Relaxed crystal structures

Mg2VO3 (C2/m), relaxed in r2SCAN:
{"group": "C2/m", "cell": {"a": 5.158, "b": 8.938, "c": 5.224, "beta": 109.2}, "sites": [["V", "4g", 0, 0.1667, 0], ["Mg", "2b", 0, 0.5, 0], ["Mg", "2c", 0, 0, 0.5], ["Mg", "4h", 0, 0.6671, 0.5], ["O", "4i", 0.2583, 0, 0.2564], ["O", "8j", 0.2501, 0.3363, 0.2589]]}

LiAlVO3 (C2/m), relaxed in r2SCAN:
{"group": "C2/m", "cell": {"a": 4.922, "b": 8.562, "c": 5.092, "beta": 107.33}, "sites": [["V", "4g", 0, 0.1558, 0], ["Li", "2b", 0, 0.5, 0], ["Li", "2c", 0, 0, 0.5], ["Al", "4h", 0, 0.6646, 0.5], ["O", "4i", 0.2879, 0, 0.2804], ["O", "8j", 0.2526, 0.3189, 0.2786]]}

LiMgAlO3 (C2/m), relaxed in r2SCAN:
{"group": "C2/m", "cell": {"a": 4.9, "b": 8.647, "c": 4.942, "beta": 108.21}, "sites": [["Mg", "4g", 0, 0.161, 0], ["Li", "2b", 0, 0.5, 0], ["Li", "2c", 0, 0, 0.5], ["Al", "4h", 0, 0.6648, 0.5], ["O", "4i", 0.2753, 0, 0.2676], ["O", "8j", 0.25, 0.3191, 0.2697]]}

LiAlVO3 (C2), relaxed in r2SCAN:
{"group": "C2", "cell": {"a": 4.927, "b": 8.513, "c": 5.161, "beta": 109.03}, "sites": [["V", "2a", 0, 0.5, 0], ["V", "2a", 0, 0.1557, 0], ["Li", "2a", 0, 0.8332, 0], ["Li", "2b", 0, -0.0036, 0.5], ["Al", "2b", 0, 0.331, 0.5], ["Al", "2b", 0, 0.6683, 0.5], ["O", "4c", 0.2819, -0.0004, 0.2848], ["O", "4c", 0.2435, 0.3206, 0.2807], ["O", "4c", 0.2459, 0.6766, 0.2749]]}

Al2TiVO6 (R-3), relaxed in r2SCAN:
{"group": "R-3", "cell": {"a": 4.912, "c": 27.02}, "sites": [["V", "6c", 0, 0, 0.3279], ["Ti", "6c", 0, 0, 0.4238], ["Al", "6c", 0, 0, 0.0773], ["Al", "6c", 0, 0, 0.1759], ["O", "18f", 0.3253, 0.0175, 0.3792], ["O", "18f", 0.7051, 0.0109, 0.1269]]}

Al2GeVO6 (R-3), relaxed in r2SCAN:
{"group": "R-3", "cell": {"a": 4.848, "c": 27.438}, "sites": [["V", "6c", 0, 0, 0.326], ["Ge", "6c", 0, 0, 0.4254], ["Al", "6c", 0, 0, 0.0774], ["Al", "6c", 0, 0, 0.176], ["O", "18f", 0.314, 0.0199, 0.3827], ["O", "18f", 0.6935, 0.0006, 0.1278]]}

LiAlVO3 (C2/m), relaxed in r2SCAN:
{"group": "C2/m", "cell": {"a": 5.038, "b": 8.696, "c": 5.153, "beta": 112.32}, "sites": [["Li", "4g", 0, 0.1623, 0], ["V", "2b", 0, 0.5, 0], ["V", "2c", 0, 0, 0.5], ["Al", "4h", 0, 0.6694, 0.5], ["O", "4i", 0.2774, 0, 0.2756], ["O", "8j", 0.2308, 0.3197, 0.2797]]}

LiAlVO3 (C2/m), relaxed in r2SCAN:
{"group": "C2/m", "cell": {"a": 12.855, "b": 2.861, "c": 5.967, "beta": 103.91}, "sites": [["V", "2a", 0, 0, 0], ["V", "2c", 0, 0, 0.5], ["Al", "4i", 0.6736, 0, 0.8287], ["Li", "4i", 0.6728, 0, 0.3547], ["O", "4i", 0.5231, 0, 0.7627], ["O", "4i", 0.1749, 0, 0.0568], ["O", "4i", 0.1713, 0, 0.616]]}
